Relaxed surfaces of Ba5In2O2 (C2/m)

Miller indices refer to the conventional cell with roughly a = 14.6 Å, b = 6.0 Å, c = 7.4 Å, beta = 97.6°. A slab's termination, or an adsorbate's site, needn't be the most stable one. Unless it was free, the lattice is the bulk crystal's, which may come from another functional.

A (51-1) slab (25 Ba, 10 In and 10 O atoms), relaxed in r2SCAN+rVV10 with the first 15 atoms held:
45
Lattice="9.3888 0 0 -0.4857 13.016 0 0 0 28.1066" pbc="T T F"
Ba 0.165 5.938 12.089
Ba 5.65 6.366 12.592
In 8.763 9.291 12.675
In 3.322 12.909 12.921
Ba 6.921 2.819 13.005
Ba 3.017 3.246 13.508
O 3.976 8.401 13.898
Ba 0 0 14.053
O 4.928 4.615 14.208
Ba 5.886 9.77 14.599
Ba 1.982 10.197 15.102
In 5.581 0.107 15.186
In 0.14 3.725 15.431
Ba 3.253 6.65 15.515
Ba 8.738 7.077 16.018
Ba 4.071 8.767 8.167
Ba 0.163 8.858 8.324
In 1.216 5.579 8.377
Ba 3.594 2.336 8.765
O 1.686 1.161 9.231
Ba 6.848 5.414 9.151
O 2.213 9.873 9.173
Ba 9.147 2.437 9.922
In 3.273 5.577 10.208
Ba 1.153 12.018 10.308
In 6.855 8.885 10.485
Ba 6.249 12.309 11.032
O 7.569 4.678 11.336
Ba 2.945 9.003 11.674
O 8.379 0.93 11.776
O 0.524 12.086 16.331
Ba 5.958 4.012 16.433
O 1.334 8.338 16.77
Ba 2.654 0.707 17.074
In 2.049 4.131 17.622
Ba 7.75 0.998 17.798
In 5.63 7.439 17.899
Ba -0.244 10.579 18.185
O 6.691 3.143 18.934
O 7.217 11.854 18.876
Ba 2.055 7.602 18.956
Ba 5.309 10.68 19.342
In 7.687 7.436 19.73
Ba 8.74 4.157 19.783
Ba 4.832 4.249 19.94

A (511) slab (25 Ba, 10 In and 10 O atoms), relaxed in r2SCAN+rVV10 with the first 17 atoms held:
45
Lattice="9.3888 0 0 -0.9246 13.9742 0 0 0 26.7874" pbc="T T F"
In 8.119 5.378 11.457
Ba 5.511 7.957 11.71
O 0.512 12.578 11.655
Ba 1.607 7.317 11.873
Ba 2.422 11.347 12.577
Ba 7.907 10.707 12.739
O 3.517 6.086 12.794
In 5.299 13.285 12.992
Ba 0.643 0.375 13.394
In 4.451 1.439 13.796
Ba 1.843 4.018 14.048
O 6.233 8.639 13.993
Ba 7.328 3.378 14.211
Ba 8.143 7.408 14.915
O 9.238 2.146 15.133
Ba 4.239 6.768 15.077
In 1.631 9.346 15.33
Ba 1.691 5.201 7.84
Ba 6.527 4.033 8.071
In 4.583 6.951 8.372
In 2.383 8.626 8.898
Ba 7.977 8.26 8.965
Ba 0.674 11.86 9.301
Ba 4.949 11.185 9.355
O 5.541 2.462 9.553
O 2.947 12.528 9.584
Ba 3.583 0.858 10.271
Ba 7.471 1.196 10.329
O 7.014 9.764 10.535
In 0.717 3.428 10.674
Ba 4.489 4.321 11.241
Ba 5.261 10.404 15.547
In -0.355 11.297 16.113
O 2.736 4.961 16.252
Ba 2.279 13.529 16.458
Ba 6.168 13.867 16.516
O 6.803 2.197 17.203
O 4.209 12.263 17.234
Ba 4.801 3.539 17.432
Ba 9.077 2.865 17.486
Ba 1.773 6.465 17.823
In 7.367 6.098 17.889
In 5.167 7.774 18.415
Ba 3.223 10.692 18.716
Ba 8.059 9.523 18.947

A (11-1) slab (15 Ba, 6 In and 6 O atoms), relaxed in r2SCAN+rVV10 with the first 11 atoms held:
27
Lattice="7.7658 0 0 3.0697 8.8728 0 0 0 29.9642" pbc="T T F"
Ba 6.891 8.239 12.352
Ba 7.527 1.103 13.16
Ba 8.772 4.803 13.819
O 6.757 6.264 13.8
In 3.848 2.401 14.083
Ba 4.434 6.228 14.982
In 1.951 1.182 15.881
Ba 7.862 7.653 16.145
O 9.878 6.192 16.164
Ba 6.038 2.48 16.805
Ba 1.978 4.217 17.612
Ba 4.179 5.487 8.156
Ba 6.246 1.772 9.479
O 4.631 3.653 9.55
In 4.423 8.403 10.024
Ba 2.178 3.048 10.554
In 2.478 6.829 11.296
O 7.499 2.935 11.44
Ba 5.652 4.63 11.766
Ba 3.216 7.826 18.198
O 6.065 0.648 18.524
In 6.391 5.627 18.668
Ba 3.621 0.535 19.41
In 4.446 4.052 19.94
O 4.238 8.803 20.414
Ba 7.318 1.811 20.485
Ba 4.69 6.969 21.808

A (113) slab (25 Ba, 10 In and 10 O atoms), relaxed in r2SCAN+rVV10 with the first 17 atoms held:
45
Lattice="7.7658 0 0 1.9669 18.1661 0 0 0 26.512" pbc="T T F"
O 1.009 8.807 11.35
Ba 3.092 2.798 11.397
In 5.282 0.114 11.857
Ba 4.542 13.516 12.088
Ba 7.67 11.38 12.249
In 4.962 6.615 12.481
Ba 7.152 3.932 12.94
O 3.437 16.089 12.987
Ba 8.88 14.937 13.256
O 6.558 13.786 13.525
Ba 0.875 7.777 13.572
In 3.065 5.093 14.031
Ba 0.358 0.328 14.263
Ba 5.452 16.359 14.424
In 2.745 11.594 14.655
Ba 4.935 8.911 15.115
O 7.018 2.902 15.162
Ba 1.95 2.459 7.811
In 3.491 14.754 8.358
Ba 5.976 12.261 8.569
Ba 7.813 16.494 8.822
Ba 5.791 4.609 9.001
O 3.115 3.964 9.151
O 7.529 6.255 9.179
In 1.6 13.289 9.764
Ba 2.045 6.201 9.901
Ba 6.794 8.436 9.929
In 7.319 1.555 10.332
O 5.624 11.272 10.692
Ba 3.818 17.1 10.791
Ba 3.302 10.014 11.105
Ba 4.725 1.694 15.407
Ba 6.177 12.774 15.721
O 2.404 0.436 15.82
In 8.474 10.153 16.18
Ba 1.234 3.272 16.583
Ba 5.983 5.508 16.611
In 8.395 16.586 16.748
O 8.264 5.453 17.333
O 4.912 7.744 17.361
Ba 2.236 7.099 17.511
Ba 2.181 13.38 17.69
Ba 4.019 17.613 17.943
In 6.504 15.121 18.154
Ba 6.078 9.249 18.701

A (11-3) slab (50 Ba, 20 In and 20 O atoms), relaxed in r2SCAN+rVV10 with the first 24 atoms held:
90
Lattice="15.5315 0 0 -0.2618 17.5307 0 0 0 27.0672" pbc="T T F"
Ba 1.007 8.069 12.129
Ba 8.772 8.069 12.129
Ba 4.434 9.888 12.407
Ba 12.2 9.888 12.407
Ba 0.096 11.706 12.685
Ba 7.862 11.706 12.685
Ba 7.527 4.547 13.44
Ba 15.292 4.547 13.44
O 2.112 10.457 13.443
O 9.878 10.457 13.443
In 7.5 1.054 13.491
In 15.265 1.054 13.491
Ba 3.821 2.641 13.627
Ba 11.587 2.641 13.627
In 3.848 6.135 13.576
In 11.614 6.135 13.576
O 1.208 14.263 13.624
O 8.974 14.263 13.624
Ba 3.224 13.013 14.382
Ba 10.99 13.013 14.382
Ba 6.651 14.832 14.66
Ba 14.417 14.832 14.66
Ba 2.313 16.65 14.938
Ba 10.079 16.65 14.938
Ba 14.848 17.026 7.975
Ba 11.514 2.107 8.433
Ba 3.574 2.328 8.38
Ba 10.763 12.306 8.629
Ba 3.027 12.381 8.57
Ba 6.89 9.969 8.997
O 13.467 0.809 9.104
O 5.463 1.266 9.145
Ba 14.683 10.11 9.074
In 14.562 13.661 9.236
In 10.695 8.822 9.317
In 2.867 8.934 9.278
In 6.876 13.419 9.309
O 4.622 4.349 9.475
O 12.426 4.077 9.551
Ba 6.843 3.145 9.756
Ba 14.671 2.971 10.069
Ba 13.452 6.418 10.136
Ba 2.351 5.332 10.173
Ba 10.149 5.137 10.383
Ba 5.674 6.598 10.382
Ba 5.258 17.039 10.711
O -0.044 5.416 11.136
O 7.768 5.494 11.211
Ba 12.775 17.038 11.241
O 6.762 9.272 11.271
In 4.926 13.505 11.261
In 12.658 13.564 11.291
In 1.736 1.002 11.364
In 9.447 1.145 11.431
O 14.64 9.544 11.391
Ba 1.453 15.116 11.36
Ba 9.151 15.164 11.354
In 9.666 6.044 15.637
In 1.846 6.186 15.704
Ba 1.867 9.603 15.707
Ba 9.701 9.555 15.714
O 4.211 15.175 15.677
Ba 6.077 7.681 15.826
In 6.193 11.155 15.776
In 13.926 11.214 15.806
O 12.089 15.447 15.796
O 11.345 1.695 15.857
O 3.626 1.773 15.931
Ba 13.593 7.68 16.356
Ba 13.439 0.591 16.686
Ba 8.964 2.051 16.684
Ba 5.662 0.77 16.931
Ba 1.231 1.857 16.895
Ba 4.442 4.218 16.998
Ba 12.271 4.044 17.311
O 6.688 3.112 17.516
O 14.491 2.839 17.592
In 4.29 11.058 17.831
In 11.975 11.3 17.758
In 0.453 15.785 17.789
In 8.156 15.897 17.75
O 13.65 5.923 17.922
O 5.647 6.379 17.963
Ba 4.169 14.61 17.993
Ba 11.962 14.75 18.07
Ba 8.088 12.414 18.438
Ba 0.293 12.338 18.497
Ba 7.599 5.082 18.634
Ba 0.008 4.86 18.687
Ba 4.003 7.693 19.092

A (311) slab (20 Ba, 8 In and 8 O atoms), relaxed in r2SCAN+rVV10 with the first 16 atoms held:
36
Lattice="9.3888 0 0 -4.5924 10.304 0 0 0 27.8969" pbc="T T F"
Ba 0.714 0.777 12.174
Ba 7.014 4.276 12.248
In 0.503 6.258 12.213
Ba 4.311 7.385 12.363
Ba 6.199 0.191 12.477
In -1.27 8.513 12.513
Ba 3.111 3.69 12.552
O 3.517 9.505 13.655
O 1.436 1.96 14.242
Ba 1.843 7.776 15.345
Ba 3.347 0.97 15.42
In 6.224 2.952 15.384
Ba 0.643 4.08 15.534
Ba -2.061 7.19 15.649
Ba 8.832 0.384 15.723
In 4.451 5.207 15.684
O -0.765 8.489 8.436
Ba 1.478 7.953 8.784
Ba 3.32 0.488 9.07
Ba 4.38 4.177 9.098
In 4.397 9.994 9.107
Ba 0.472 3.554 9.163
In 6.916 1.58 9.402
Ba -2.456 7.187 9.351
O 2.52 2.794 10.185
O 4.952 5.143 11.191
O 0.002 6.323 16.706
O 2.434 8.671 17.712
Ba 7.41 4.278 18.546
In -1.963 9.885 18.494
Ba 4.481 7.912 18.734
Ba 6.226 0.673 18.827
In 0.556 1.471 18.79
Ba 0.573 7.289 18.799
Ba 3.476 3.513 19.113
O 5.718 2.976 19.46

A (011) slab (25 Ba, 10 In and 10 O atoms), relaxed in r2SCAN+rVV10 with the first 19 atoms held:
45
Lattice="9.3888 0 0 -1.4103 14.311 0 0 0 28.8964" pbc="T T F"
Ba 3.182 6.613 12.165
Ba 8.738 1.676 12.466
Ba 3.111 11.314 12.48
O 3.976 4.171 12.609
In 8.763 5.671 12.802
In 5.861 0.219 13.811
O 1.26 1.719 14.004
Ba 5.886 4.214 14.147
Ba 0.714 8.887 14.133
Ba 0.643 13.588 14.448
Ba 6.199 8.651 14.75
Ba 1.982 3.978 14.763
O 1.436 11.146 14.892
In 6.224 12.646 15.086
In 3.322 7.194 16.094
O 8.11 8.694 16.287
Ba 8.974 1.551 16.417
Ba 3.347 11.189 16.43
Ba -0.486 6.252 16.731
Ba 2.571 2.245 8.237
In 9.376 0.117 9.448
Ba 4.49 9.353 9.597
O 4.403 2.109 9.678
Ba 4.262 13.939 9.779
Ba 0.511 9.011 9.953
Ba 5.74 4.105 10.298
In 0.689 12.917 10.403
O 4.805 11.532 10.576
O 2.529 9.002 11.25
In 6.985 7.565 11.574
Ba 6.99 11.648 11.742
Ba 3.252 1.827 12.033
Ba -0.555 11.038 16.863
Ba 5.095 1.217 17.155
In 5.1 5.3 17.323
O 0.167 3.863 17.647
O 7.28 1.334 18.32
In 0.597 14.259 18.494
Ba 6.345 8.76 18.598
Ba 2.185 3.854 18.943
Ba 6.413 13.237 19.117
O 7.682 10.756 19.218
Ba 7.595 3.512 19.299
In 2.709 12.749 19.448
Ba 0.125 10.621 20.659

A (011) slab (40 Ba, 16 In and 16 O atoms), relaxed in r2SCAN+rVV10 with the first 18 atoms held:
72
Lattice="9.3888 0 0 -1.4103 14.311 0 0 0 35.7461" pbc="T T F"
In 3.322 7.194 16.094
O 8.11 8.694 16.287
Ba 8.974 1.551 16.417
Ba 3.347 11.189 16.43
Ba -0.486 6.252 16.731
Ba 5.071 1.315 17.033
Ba -0.557 10.953 17.046
O 0.308 3.81 17.175
In 5.095 5.31 17.369
In 0.783 14.169 18.377
O 6.981 1.358 18.571
Ba 2.218 3.853 18.713
Ba 6.435 8.526 18.7
Ba 6.364 13.227 19.015
Ba 7.703 3.617 19.329
Ba 2.532 8.29 19.316
O 7.158 10.784 19.459
In 2.556 12.285 19.652
Ba 2.688 2.047 8.278
Ba 4.695 9.351 9.537
In -1.354 14.309 9.477
O 4.513 2.014 9.725
Ba 0.629 8.975 9.916
Ba 4.339 13.889 9.912
Ba 5.903 4.102 10.154
In 0.8 12.908 10.508
O 4.882 11.465 10.678
O 2.733 8.918 11.061
In 7.148 7.584 11.65
Ba 7.067 11.626 11.824
Ba 3.431 1.973 12.101
Ba 3.286 6.561 12.09
O 4.473 4.255 12.224
Ba 8.912 1.838 12.371
In -0.325 5.618 12.525
Ba 3.152 11.079 12.502
In 6.023 0.202 13.765
O 1.285 1.736 14.068
Ba 6.082 4.412 14.088
Ba 0.571 8.869 14.264
Ba 0.651 13.532 14.377
Ba 6.142 8.756 14.789
Ba 1.931 3.974 14.952
O 1.358 11.11 14.984
In 6.279 12.604 15.137
In -0.401 6.874 20.609
Ba 5.357 1.193 20.795
O 4.52 8.368 20.762
Ba -0.263 10.723 20.957
Ba 5.228 5.946 21.369
Ba 5.308 10.609 21.482
Ba 1.207 0.755 21.658
O 6.004 3.431 21.678
In 1.266 4.965 21.981
Ba 2.726 8.4 23.244
In 6.204 13.86 23.221
Ba 7.765 3.329 23.375
O 2.815 0.912 23.522
Ba 3.857 3.195 23.645
Ba 2.592 12.918 23.657
Ba 8.2 7.852 23.922
In 8.119 11.895 24.097
O 3.146 10.56 24.685
O 0.996 8.014 25.068
In 5.078 6.57 25.238
Ba 1.385 1.065 25.592
Ba 1.54 5.589 25.834
Ba 5.249 10.503 25.83
O 2.775 3.154 26.021
Ba 1.183 10.127 26.21
In 7.232 5.17 26.269
Ba 4.6 3.121 27.468

A (51-1) slab (25 Ba, 10 In and 10 O atoms), relaxed in r2SCAN+rVV10 with the first 15 atoms held:
45
Lattice="9.3888 0 0 -0.4857 13.016 0 0 0 28.7648" pbc="T T F"
Ba 5.886 9.77 12.418
Ba 1.982 10.197 12.921
In 5.581 0.107 13.005
In 0.14 3.725 13.25
Ba 3.253 6.65 13.334
Ba 8.738 7.077 13.837
O 0.308 12.232 14.227
Ba 5.721 3.832 14.382
O 1.26 8.447 14.538
Ba 2.704 0.586 14.928
Ba 8.189 1.013 15.431
In 1.913 3.938 15.515
In 5.861 7.557 15.76
Ba 8.974 10.482 15.844
Ba 5.071 10.909 16.347
Ba 9.101 2.615 8.05
Ba 6.394 12.259 8.716
In 6.76 8.695 9.052
O 7.695 4.281 9.247
Ba 3.109 9.194 9.526
O 8.325 0.973 9.595
Ba 5.442 5.483 9.571
Ba -0.025 5.937 9.937
In 8.927 9.403 10.535
In 3.501 12.684 10.714
Ba 6.985 2.63 11.104
Ba 3.014 2.996 11.428
Ba -0.328 12.89 11.715
O 4.926 4.473 11.829
O 3.721 8.647 11.814
O 6.516 3.19 16.936
Ba 1.896 7.789 17.05
O 7.236 12.032 16.951
Ba 8.428 4.667 17.337
Ba 4.457 5.033 17.661
In 7.455 7.995 18.051
In 2.03 11.276 18.23
Ba 2.078 1.726 18.828
Ba 6 2.181 19.194
O 3.117 6.69 19.17
Ba 7.847 11.485 19.239
O 3.747 3.382 19.518
In 4.196 11.984 19.713
Ba 4.562 8.421 20.049
Ba 2.342 5.048 20.714
